Relaxed point defects in BaThS3 (Pnma)

Each is one defect in a periodic cell, named by the atoms that it adds and removes. Nearby atoms may have rearranged, and its site needn't be the most stable one. Unless it was free, the lattice is the bulk crystal's, which may come from another functional.

P in place of one S atom (Ba12PS35Th12, charge +1), loosely relaxed in r2SCAN+rVV10:
60
Lattice="-7.6785 0 7.3121 0 -10.5411 7.3121 7.6785 10.5411 7.3121" pbc="T T T"
Ba 0.452 2.513 3.391
Th -3.846 0.003 3.72
Ba -0.518 -2.659 3.847
S 1.477 -0.53 5.075
S -2.34 -4.747 5.945
S -2.32 -0.616 5.908
S -0.371 2.594 6.409
S -0.205 -7.901 6.633
Ba -4.358 -2.658 7.222
Th -7.659 -0.003 7.294
Th -0.037 0.009 7.329
Th -0.041 -5.253 7.378
Th -0.08 5.059 7.387
Ba -3.432 2.695 7.514
Ba 4.391 2.654 7.471
S 0.193 -2.61 8.098
S 2.341 0.588 8.637
S -5.373 0.537 8.749
S 2.238 4.653 8.832
S 2.221 -5.805 8.883
S -1.6 -10.072 9.479
S -1.581 0.65 9.537
S -1.575 -5.861 9.594
S 6.136 4.692 9.55
S -1.593 4.777 9.647
S 4.192 -2.649 10.098
S -3.71 -2.616 10.323
S 4.052 7.874 10.412
Th 3.861 -0.031 10.851
Ba 0.562 2.63 10.868
Th -3.863 -5.282 11.04
Th -3.864 0.06 11.008
Th 3.841 5.219 11.023
Th 3.751 -5.164 11.073
Ba -0.633 -2.559 11.135
S 3.718 2.582 11.686
S -4.158 -7.923 11.766
S -4.202 2.718 11.769
S 1.428 -0.276 12.11
S 1.52 9.917 12.396
S -6.177 -4.721 12.465
S 1.546 5.806 12.451
P 1.599 -4.18 12.778
S 5.46 -0.546 13.059
S -2.318 -0.534 13.215
S -2.198 5.823 13.166
S -2.365 -4.739 13.301
S -0.208 2.619 13.9
S 0.698 -2.828 14.218
Ba -4.44 -2.604 14.415
Th 0.095 0.014 14.474
Ba 3.787 -2.577 14.691
Th 0.05 5.247 14.687
Ba 4.357 2.612 14.778
S 0.162 7.897 15.375
S 2.343 0.397 16.02
S 2.313 4.645 16.12
S -1.434 0.404 16.748
Ba 0.447 2.563 18.16
Ba -0.494 -2.69 18.484

P in place of one S atom (Ba12PS35Th12, charge +3), loosely relaxed in r2SCAN+rVV10:
60
Lattice="-7.6785 0 7.3121 0 -10.5411 7.3121 7.6785 10.5411 7.3121" pbc="T T T"
Ba 0.182 2.605 3.483
Ba -0.485 -2.628 3.756
S 2.994 3.04 5.029
S 1.434 -0.491 5.099
S -2.316 -4.82 5.783
S -2.348 -0.564 5.855
P 2.194 4.815 5.913
S -0.537 2.653 6.543
S -0.159 -7.881 6.58
Ba -4.296 -2.71 7.098
Th 0.007 -5.255 7.312
Th -7.657 0.012 7.308
Th -0.109 0.059 7.316
Ba -3.605 2.614 7.346
Ba 4.557 2.423 7.734
S 0.124 -2.6 7.975
S 2.509 4.871 8.04
S 2.262 0.477 8.726
S -5.516 0.776 8.924
S 2.204 -5.796 8.982
S -1.607 -10.038 9.439
S -1.58 -5.683 9.505
S 6.194 4.732 9.458
S -1.653 0.532 9.595
S -1.556 4.305 9.631
S 4.222 -2.684 10.06
S -3.792 -2.489 10.257
S 4.051 7.891 10.282
Th -3.899 -5.206 10.901
Th 3.848 -0.106 10.92
Th -3.652 5.34 10.942
Th 3.914 5.263 10.891
Ba -0.69 -2.475 10.966
Th -3.976 0.067 11.021
Ba 0.542 2.378 10.98
S 3.67 2.599 11.409
S -4.022 -7.848 11.584
S 1.52 5.666 12.178
S -6.133 -4.692 12.421
S 1.532 -0.678 12.352
S 1.598 10.055 12.443
S -2.298 -4.537 13.107
S 5.408 -0.472 13.13
S -2.136 6.058 13.067
S -2.364 -0.403 13.197
S -0.154 2.576 13.979
Ba -4.464 -2.526 14.401
Th 0.06 5.282 14.531
Ba 3.509 -2.492 14.57
Th 0.047 -0.099 14.626
Ba 4.353 2.635 14.621
Th -0.312 -5.338 14.729
S 0.352 -2.76 15.31
S 0.308 7.91 15.305
S 2.353 0.508 15.98
S 2.362 4.749 15.953
S -1.425 0.402 16.899
Ba 0.528 2.638 18.101
Th 3.838 0.027 18.257
Ba -0.37 -2.505 18.426

P in place of one S atom (Ba12PS35Th12, charge +2, atomic moments summing to 0.5 μB), relaxed in r2SCAN+rVV10:
60
Lattice="-7.6785 0 7.3121 0 -10.5411 7.3121 7.6785 10.5411 7.3121" pbc="T T T"
Ba 0.433 2.482 3.375
Th -3.843 0.038 3.745
Ba -0.53 -2.66 3.851
S 1.466 -0.527 5.071
S -2.36 -4.776 5.964
S -2.349 -0.556 5.953
S -0.403 2.607 6.392
S -0.181 -7.884 6.67
Ba -4.386 -2.652 7.198
Th -0.036 0.025 7.329
Th -0.048 -5.236 7.382
Th -0.149 5.034 7.418
Ba -3.477 2.638 7.49
Ba 4.395 2.672 7.503
Ba 3.969 8.108 7.474
S 0.188 -2.595 8.087
S 2.349 0.589 8.632
S -5.375 0.505 8.77
S 2.233 4.712 8.775
S 2.216 -5.79 8.925
S -1.626 -10.11 9.451
S 6.129 4.733 9.545
S -1.547 -5.815 9.633
S -1.576 0.639 9.554
S -1.559 4.654 9.683
S 4.21 -2.683 10.079
S -3.713 -2.596 10.307
S 4.003 7.891 10.501
Th 3.872 -0.054 10.833
Ba 0.604 2.588 10.859
Th -3.875 -5.258 11.021
Th 3.851 -5.214 11.024
Th -3.862 0.073 11.034
Th 3.832 5.222 11.026
Ba -0.656 -2.55 11.083
S 3.738 2.572 11.646
S -4.168 -7.891 11.752
S -4.251 2.729 11.817
S 1.456 -0.351 12.123
S 1.501 5.776 12.407
S 1.515 9.959 12.385
S -6.177 -4.724 12.47
P 1.647 -4.146 12.908
S 5.501 -0.476 13.012
S -2.282 -0.59 13.208
S -2.271 5.825 13.198
S -2.335 -4.69 13.285
S -0.23 2.63 13.872
S 0.806 -2.866 14.318
Ba -4.455 -2.595 14.407
Th 0.11 0.052 14.46
Th -7.641 -10.532 14.599
Th 0.036 5.253 14.667
Ba 4.351 2.629 14.763
S 0.087 7.901 15.351
S 2.351 0.39 16.018
S 2.301 4.679 16.101
S -1.412 0.368 16.733
Ba 0.418 2.58 18.182
Ba -0.465 -2.642 18.454
